Relaxed structures: Pnma Sr3GeO(100) on R-3c RhF3(10-14)

1 cell of Sr3GeO(100) on 2 of RhF3(10-14), with [001] along [20-2-1]; the film is strained by +0.8% and −3.9% in the plane and +0.9% along its normal. The learned potential PET-MAD placed the film on the substrate, for up to three pairs of terminations. DFT then relaxed up to 6 Å on each side of the interface, with the rest of the substrate held and the rest of the film rigid, and the same atoms of each slab alone.

The interface (108 F, 14 Ge, 14 O, 36 Rh and 42 Sr atoms), relaxed in r2SCAN+rVV10:
214
Lattice="0 7.1814 0 -9.6742 0 0 0 0 64" pbc="T T F"
F -8.98 2.489 7.243
F -4.143 2.489 7.243
F -8.193 6.884 7.957
F -3.356 6.884 7.957
F -5.652 0.888 8.893
F -0.815 0.888 8.893
F -8.821 4.483 8.912
F -3.984 4.483 8.912
Rh -9.645 2.668 8.97
Rh -4.808 2.668 8.97
Rh -9.628 6.296 8.998
Rh -4.791 6.296 8.998
F -8.016 2.009 9.842
F -3.179 2.009 9.842
F -6.452 5.536 9.888
F -1.615 5.536 9.888
F -5.64 3.061 10.789
F -0.803 3.061 10.789
F -8.878 6.673 10.763
F -4.041 6.673 10.763
F -6.428 0.551 11.62
F -1.591 0.551 11.62
Rh -7.255 5.931 11.641
Rh -2.418 5.931 11.641
Rh -7.258 2.352 11.653
Rh -2.421 2.352 11.653
F -8.089 4.142 11.651
F -3.252 4.142 11.651
F -8.883 1.61 12.518
F -4.045 1.61 12.518
F -5.633 5.216 12.518
F -0.796 5.216 12.518
F -6.464 2.725 13.427
F -1.627 2.725 13.427
F -8.047 6.316 13.427
F -3.21 6.316 13.427
F -5.673 0.201 14.288
F -0.836 0.201 14.288
Rh -4.837 1.996 14.288
Rh 0 1.996 14.288
F -8.838 3.792 14.288
F -4.001 3.792 14.288
Rh -4.837 5.587 14.288
Rh 0 5.587 14.288
F -8.047 1.267 15.15
F -3.21 1.267 15.15
F -6.464 4.858 15.15
F -1.627 4.858 15.15
F -5.629 2.393 16.06
F -0.791 2.393 16.06
F -8.883 5.983 16.06
F -4.046 5.983 16.06
Rh -7.256 1.663 16.921
Rh -2.418 1.663 16.921
F -8.091 3.459 16.921
F -3.254 3.459 16.921
Rh -7.256 5.254 16.921
Rh -2.418 5.254 16.921
F -6.42 7.05 16.921
F -1.583 7.05 16.921
F -8.883 0.934 17.783
F -4.046 0.934 17.783
F -5.629 4.525 17.783
F -0.791 4.525 17.783
F -6.464 2.06 18.693
F -1.627 2.06 18.693
F -8.047 5.651 18.693
F -3.21 5.651 18.693
Rh -4.837 1.331 19.554
Rh 0 1.331 19.554
F -8.838 3.126 19.554
F -4.001 3.126 19.554
Rh -4.837 4.922 19.554
Rh 0 4.922 19.554
F -5.673 6.717 19.554
F -0.836 6.717 19.554
F -8.047 0.602 20.416
F -3.21 0.602 20.416
F -6.464 4.192 20.416
F -1.627 4.192 20.416
F -5.629 1.727 21.326
F -0.791 1.727 21.326
F -8.883 5.318 21.326
F -4.046 5.318 21.326
Rh -7.256 0.998 22.187
Rh -2.418 0.998 22.187
F -8.091 2.793 22.187
F -3.254 2.793 22.187
Rh -7.256 4.589 22.187
Rh -2.418 4.589 22.187
F -6.42 6.384 22.187
F -1.583 6.384 22.187
F -8.883 0.269 23.049
F -4.046 0.269 23.049
F -5.629 3.86 23.049
F -0.791 3.86 23.049
F -6.464 1.395 23.959
F -1.627 1.395 23.959
F -8.047 4.985 23.959
F -3.21 4.985 23.959
Rh -4.837 0.665 24.82
Rh 0 0.665 24.82
F -8.838 2.461 24.82
F -4.001 2.461 24.82
Rh -4.837 4.256 24.82
Rh 0 4.256 24.82
F -5.673 6.052 24.82
F -0.836 6.052 24.82
F -6.464 3.527 25.682
F -1.627 3.527 25.682
F -8.047 7.118 25.682
F -3.21 7.118 25.682
F -5.649 1.036 26.595
F -0.814 1.035 26.593
F -8.885 4.617 26.602
F -4.036 4.613 26.6
F -8.088 2.097 27.417
F -3.247 2.088 27.413
Rh -7.296 0.288 27.456
Rh -2.457 0.28 27.456
Rh -7.241 3.895 27.471
Rh -2.397 3.883 27.481
F -6.431 5.693 27.545
F -1.592 5.684 27.557
F -5.601 3.283 28.318
F -0.764 3.269 28.346
F -8.858 6.697 28.314
F -4.013 6.685 28.32
F -6.602 0.642 29.309
F -1.756 0.646 29.306
F -2.976 4.013 29.381
F -7.813 4.054 29.362
F -4.206 1.741 29.827
F -9.009 1.759 29.853
Rh -5.032 3.536 30.192
Rh -0.163 3.554 30.21
Rh -4.958 7.136 30.248
Rh -0.105 7.15 30.242
F -0.903 5.364 30.738
F -5.743 5.348 30.756
F -8.147 6.709 31.337
Sr -7.254 1.789 31.442
Sr -2.429 1.813 31.385
F -3.329 6.721 31.364
F -4.187 3.408 32.101
F -8.957 3.464 32.114
Sr -9.52 5.64 33.005
Sr -4.679 5.583 33.026
O -7.077 5.462 33.999
O -2.266 5.45 33.997
Ge -4.772 1.687 34.245
Ge -9.607 1.464 34.263
Sr -7.337 3.589 35.211
Sr -2.21 3.583 35.242
Sr -7.071 7.129 35.546
Sr -2.424 7.122 35.542
Sr -4.76 2.618 37.367
Ge -9.583 5.995 37.353
Sr -9.594 1.976 37.473
O -7.178 2.393 37.518
O -2.338 2.393 37.533
Ge -4.745 5.978 37.599
Sr -7.459 4.336 38.993
Sr -2.054 4.334 38.999
Sr -6.89 0.743 39.327
Sr -2.62 0.743 39.33
Ge -9.586 2.368 40.834
Sr -4.755 5.529 40.904
O -7.171 5.957 40.958
O -2.336 5.96 40.957
Sr -9.586 6.388 41.012
Ge -4.756 2.365 41.079
Sr -7.45 3.99 42.585
Sr -2.044 3.995 42.587
Sr -6.884 0.402 42.92
Sr -2.618 0.403 42.919
Ge -9.597 5.958 44.424
O -7.172 2.367 44.547
O -2.334 2.367 44.549
Sr -4.749 2.798 44.493
Sr -9.593 1.939 44.602
Ge -4.754 5.961 44.672
Sr -7.459 4.336 46.174
Sr -2.054 4.334 46.179
Sr -6.89 0.743 46.507
Sr -2.62 0.743 46.51
Ge -9.586 2.368 48.014
Sr -4.755 5.529 48.084
O -7.171 5.957 48.139
O -2.336 5.96 48.138
Sr -9.586 6.388 48.192
Ge -4.756 2.365 48.26
Sr -7.45 3.99 49.765
Sr -2.044 3.995 49.767
Sr -6.884 0.402 50.101
Sr -2.618 0.403 50.099
Ge -9.547 5.94 51.627
O -2.339 2.331 51.698
O -7.183 2.37 51.689
Sr -4.751 2.78 51.687
Sr -9.607 1.973 51.752
Ge -4.732 5.963 51.844
Sr -2.134 4.334 53.3
Sr -6.953 0.554 53.448
Sr -7.377 4.183 53.539
Sr -2.557 0.67 53.757
Ge -9.6 2.332 55.051
Ge -4.788 2.519 55.062
O -2.322 5.575 55.417
O -7.167 6.482 55.505
Sr -4.811 5.745 55.569
Sr -9.605 6.199 55.599
Sr -2.284 3.409 56.623
Sr -7.123 1.475 56.685

The strained slab of Pnma Sr3GeO(100) alone (14 Ge, 14 O and 42 Sr atoms), relaxed in r2SCAN+rVV10:
70
Lattice="0 7.1814 0 -9.6742 0 0 0 0 38.4" pbc="T T F"
Sr -7.138 1.287 7.085
Sr -2.42 1.289 7.084
Sr -4.777 5.659 8.072
Sr -9.616 6.126 8.368
O -7.128 6.335 8.361
O -2.429 6.337 8.361
Ge -9.616 2.289 8.609
Ge -4.779 2.452 8.674
Sr -7.348 4.128 9.973
Sr -2.207 4.128 9.978
Sr -6.94 0.465 10.43
Sr -2.615 0.466 10.43
Ge -9.615 6.015 11.809
Sr -9.614 2.104 11.978
O -7.186 2.501 12.013
O -2.367 2.501 12.014
Sr -4.777 2.885 12.015
Ge -4.776 6.036 12.145
Sr -7.479 4.444 13.617
Sr -2.074 4.442 13.623
Sr -6.91 0.851 13.951
Sr -2.641 0.851 13.954
Ge -9.607 2.476 15.458
Sr -4.776 5.637 15.527
O -7.192 6.065 15.582
O -2.357 6.068 15.581
Sr -9.607 6.496 15.636
Ge -4.777 2.474 15.703
Sr -7.471 4.098 17.209
Sr -2.065 4.103 17.211
Sr -6.904 0.51 17.544
Sr -2.638 0.511 17.543
Ge -9.617 6.066 19.048
Sr -4.769 2.906 19.117
Sr -9.613 2.047 19.225
O -7.192 2.475 19.171
O -2.354 2.475 19.173
Ge -4.774 6.069 19.296
Sr -7.479 4.444 20.798
Sr -2.074 4.442 20.803
Sr -6.91 0.851 21.131
Sr -2.641 0.851 21.134
Ge -9.607 2.476 22.638
Sr -4.776 5.637 22.708
O -7.192 6.065 22.762
O -2.357 6.068 22.762
Sr -9.607 6.496 22.816
Ge -4.777 2.474 22.884
Sr -7.471 4.098 24.389
Sr -2.065 4.103 24.391
Sr -6.904 0.51 24.725
Sr -2.638 0.511 24.723
O -2.359 2.439 26.322
O -7.203 2.478 26.313
Sr -4.772 2.889 26.311
Ge -9.567 6.048 26.251
Sr -9.627 2.082 26.376
Ge -4.753 6.071 26.468
Sr -2.154 4.442 27.924
Sr -6.973 0.662 28.072
Sr -7.397 4.291 28.163
Sr -2.577 0.778 28.381
Ge -9.62 2.44 29.675
Ge -4.809 2.627 29.686
O -2.343 5.683 30.041
O -7.188 6.59 30.129
Sr -4.832 5.853 30.192
Sr -9.626 6.307 30.223
Sr -2.304 3.517 31.246
Sr -7.144 1.583 31.309

The interface (108 F, 14 Ge, 14 O, 36 Rh and 42 Sr atoms), relaxed in r2SCAN+rVV10:
214
Lattice="0 7.1814 0 -9.6742 0 0 0 0 64" pbc="T T F"
F -6.217 3.339 7.608
F -1.38 3.339 7.608
F -8.301 6.931 7.609
F -3.464 6.931 7.609
F -5.679 0.888 8.607
F -0.842 0.888 8.607
F -8.834 4.48 8.615
F -3.997 4.48 8.615
Rh -4.848 2.695 8.715
Rh -0.011 2.695 8.715
Rh -9.669 6.284 8.714
Rh -4.832 6.284 8.714
F -8.051 1.928 9.624
F -3.214 1.928 9.624
F -6.466 5.518 9.622
F -1.629 5.518 9.622
F -5.624 3.053 10.477
F -0.787 3.053 10.477
F -8.892 6.637 10.479
F -4.055 6.637 10.479
F -6.425 0.527 11.356
F -1.588 0.527 11.356
Rh -7.249 2.324 11.367
Rh -2.412 2.324 11.367
F -8.089 4.117 11.357
F -3.252 4.117 11.357
Rh -7.265 5.914 11.367
Rh -2.427 5.914 11.367
F -8.873 1.615 12.248
F -4.036 1.615 12.248
F -5.639 5.208 12.248
F -0.802 5.208 12.248
F -6.464 2.725 13.155
F -1.627 2.725 13.155
F -8.047 6.316 13.155
F -3.21 6.316 13.155
F -5.673 0.201 14.017
F -0.836 0.201 14.017
Rh -4.837 1.996 14.017
Rh 0 1.996 14.017
F -8.838 3.792 14.017
F -4.001 3.792 14.017
Rh -4.837 5.587 14.017
Rh 0 5.587 14.017
F -8.047 1.267 14.878
F -3.21 1.267 14.878
F -6.464 4.858 14.878
F -1.627 4.858 14.878
F -5.629 2.393 15.788
F -0.791 2.393 15.788
F -8.883 5.983 15.788
F -4.046 5.983 15.788
Rh -7.256 1.663 16.65
Rh -2.418 1.663 16.65
F -8.091 3.459 16.65
F -3.254 3.459 16.65
Rh -7.256 5.254 16.65
Rh -2.418 5.254 16.65
F -6.42 7.05 16.65
F -1.583 7.05 16.65
F -8.883 0.934 17.511
F -4.046 0.934 17.511
F -5.629 4.525 17.511
F -0.791 4.525 17.511
F -6.464 2.06 18.421
F -1.627 2.06 18.421
F -8.047 5.651 18.421
F -3.21 5.651 18.421
Rh -4.837 1.331 19.283
Rh 0 1.331 19.283
F -8.838 3.126 19.283
F -4.001 3.126 19.283
Rh -4.837 4.922 19.283
Rh 0 4.922 19.283
F -5.673 6.717 19.283
F -0.836 6.717 19.283
F -8.047 0.602 20.144
F -3.21 0.602 20.144
F -6.464 4.192 20.144
F -1.627 4.192 20.144
F -5.629 1.727 21.054
F -0.791 1.727 21.054
F -8.883 5.318 21.054
F -4.046 5.318 21.054
Rh -7.256 0.998 21.916
Rh -2.418 0.998 21.916
F -8.091 2.793 21.916
F -3.254 2.793 21.916
Rh -7.256 4.589 21.916
Rh -2.418 4.589 21.916
F -6.42 6.384 21.916
F -1.583 6.384 21.916
F -8.883 0.269 22.777
F -4.046 0.269 22.777
F -5.629 3.86 22.777
F -0.791 3.86 22.777
F -6.464 1.395 23.687
F -1.627 1.395 23.687
F -8.047 4.985 23.687
F -3.21 4.985 23.687
Rh -4.837 0.665 24.549
Rh 0 0.665 24.549
F -8.838 2.461 24.549
F -4.001 2.461 24.549
Rh -4.837 4.256 24.549
Rh 0 4.256 24.549
F -5.673 6.052 24.549
F -0.836 6.052 24.549
F -6.464 3.527 25.411
F -1.627 3.527 25.411
F -8.047 7.118 25.411
F -3.21 7.118 25.411
F -5.631 1.057 26.315
F -0.793 1.053 26.318
F -8.891 4.66 26.309
F -4.064 4.667 26.309
Rh -7.262 0.314 27.187
Rh -2.428 0.321 27.187
F -8.099 2.11 27.161
F -3.265 2.119 27.165
Rh -7.261 3.908 27.167
Rh -2.431 3.918 27.155
F -6.421 5.701 27.236
F -1.588 5.708 27.226
F -5.716 3.158 28.044
F -0.885 3.162 28.015
F -8.847 6.759 28.048
F -4.024 6.781 28.049
F -3.161 4.318 28.927
F -1.648 0.688 29.05
F -7.977 4.277 28.96
F -6.484 0.693 29.054
F -8.817 1.78 29.729
F -3.958 1.79 29.765
Rh -9.602 3.621 29.864
Rh -4.74 3.636 29.884
Rh -0.005 7.146 30.008
Rh -4.836 7.153 30
F -5.684 5.395 30.171
F -0.844 5.388 30.188
F -1.445 3.191 31.118
F -8.263 6.234 31.119
F -3.403 6.22 31.061
F -6.16 3.179 31.243
Sr -7.292 1.197 31.417
Sr -2.428 1.162 31.442
Sr -0.126 4.769 32.601
Sr -4.953 4.914 32.609
O -7.381 4.699 33.622
O -2.548 4.7 33.617
Ge -4.935 0.929 33.739
Ge -0.072 1.182 33.715
Sr -7.475 6.439 35.047
Sr -7.259 2.971 35.081
Sr -2.64 2.968 35.082
Sr -2.374 6.438 35.053
Sr -4.939 0.74 36.972
Sr -0.101 1.34 37.028
O -7.354 0.976 37.125
O -2.523 0.975 37.118
Ge -0.108 4.507 37.063
Ge -4.938 4.572 37.209
Sr -7.639 6.239 38.634
Sr -2.234 6.241 38.639
Sr -7.071 2.65 38.967
Sr -2.801 2.651 38.97
Ge -0.093 1.025 40.474
Sr -4.936 5.046 40.544
O -7.352 4.618 40.599
O -2.517 4.615 40.598
Ge -4.937 1.028 40.719
Sr -0.093 4.187 40.652
Sr -7.631 6.584 42.225
Sr -2.225 6.58 42.227
Sr -7.065 2.992 42.561
Sr -2.799 2.99 42.559
Sr -4.93 0.595 44.133
Ge -0.104 4.617 44.064
O -7.353 1.026 44.187
O -2.514 1.027 44.189
Sr -0.099 1.455 44.242
Ge -4.935 4.614 44.312
Sr -7.639 6.239 45.814
Sr -2.234 6.241 45.82
Sr -7.071 2.65 46.148
Sr -2.801 2.651 46.15
Ge -0.093 1.025 47.655
Sr -4.936 5.046 47.724
Sr -0.093 4.187 47.833
O -7.352 4.618 47.779
O -2.517 4.615 47.778
Ge -4.937 1.028 47.9
Sr -7.631 6.584 49.405
Sr -2.225 6.58 49.408
Sr -7.065 2.992 49.741
Sr -2.799 2.99 49.739
Ge -0.095 4.596 51.161
O -7.362 1.039 51.343
O -2.5 1.038 51.344
Sr -4.931 0.636 51.39
Sr -0.094 1.453 51.355
Ge -4.933 4.553 51.544
Sr -7.625 6.176 52.919
Sr -2.236 6.177 52.92
Sr -7.184 2.65 53.404
Sr -2.677 2.651 53.404
Ge -0.094 1.015 54.668
Ge -4.934 0.835 54.764
Sr -4.933 4.685 55.02
O -7.434 4.864 55.011
O -2.435 4.865 55.012
Sr -0.096 4.169 55.385
Sr -7.425 7.013 56.262
Sr -2.441 7.013 56.259

The strained slab of Pnma Sr3GeO(100) alone (14 Ge, 14 O and 42 Sr atoms), relaxed in r2SCAN+rVV10:
70
Lattice="0 7.1814 0 -9.6742 0 0 0 0 38.4" pbc="T T F"
Sr -7.245 2.153 7.109
Sr -2.523 2.153 7.11
Sr -4.884 4.954 8.12
O -7.236 4.283 8.394
O -2.531 4.282 8.395
Sr -0.048 4.498 8.405
Ge -0.047 1.15 8.641
Ge -4.884 0.992 8.7
Sr -7.452 6.49 10.006
Sr -2.317 6.49 10.009
Sr -7.05 2.972 10.455
Sr -2.718 2.971 10.456
Ge -0.048 4.608 11.839
Sr -4.884 0.562 12.045
O -7.294 0.941 12.041
O -2.474 0.941 12.043
Sr -0.047 1.336 12.005
Ge -4.884 4.593 12.161
Sr -7.587 6.183 13.645
Sr -2.182 6.185 13.65
Sr -7.019 2.594 13.978
Sr -2.749 2.595 13.981
Ge -0.041 0.969 15.485
O -7.3 4.562 15.609
O -2.465 4.559 15.608
Sr -4.884 4.99 15.555
Ge -4.885 0.972 15.73
Sr -0.041 4.131 15.663
Sr -7.579 6.529 17.236
Sr -2.173 6.524 17.238
Sr -7.013 2.936 17.572
Sr -2.747 2.935 17.57
Sr -4.878 0.54 19.144
Ge -0.052 4.561 19.075
O -7.301 0.97 19.198
O -2.462 0.971 19.2
Sr -0.047 1.399 19.253
Ge -4.882 4.558 19.323
Sr -7.587 6.183 20.825
Sr -2.182 6.185 20.831
Sr -7.019 2.594 21.159
Sr -2.749 2.595 21.161
Ge -0.041 0.969 22.666
Sr -4.884 4.99 22.735
Sr -0.041 4.131 22.843
O -7.3 4.562 22.79
O -2.465 4.559 22.789
Ge -4.885 0.972 22.911
Sr -7.579 6.529 24.416
Sr -2.173 6.524 24.419
Sr -7.013 2.936 24.752
Sr -2.747 2.935 24.75
Ge -0.043 4.54 26.172
Sr -4.878 0.58 26.401
O -7.31 0.983 26.354
O -2.448 0.982 26.355
Sr -0.042 1.397 26.366
Ge -4.88 4.497 26.555
Sr -7.573 6.12 27.93
Sr -2.184 6.121 27.931
Sr -7.132 2.594 28.415
Sr -2.624 2.595 28.414
Ge -0.042 0.959 29.678
Ge -4.882 0.779 29.775
Sr -4.881 4.629 30.031
O -7.382 4.808 30.022
O -2.382 4.809 30.023
Sr -0.044 4.113 30.396
Sr -7.373 6.957 31.273
Sr -2.389 6.957 31.27
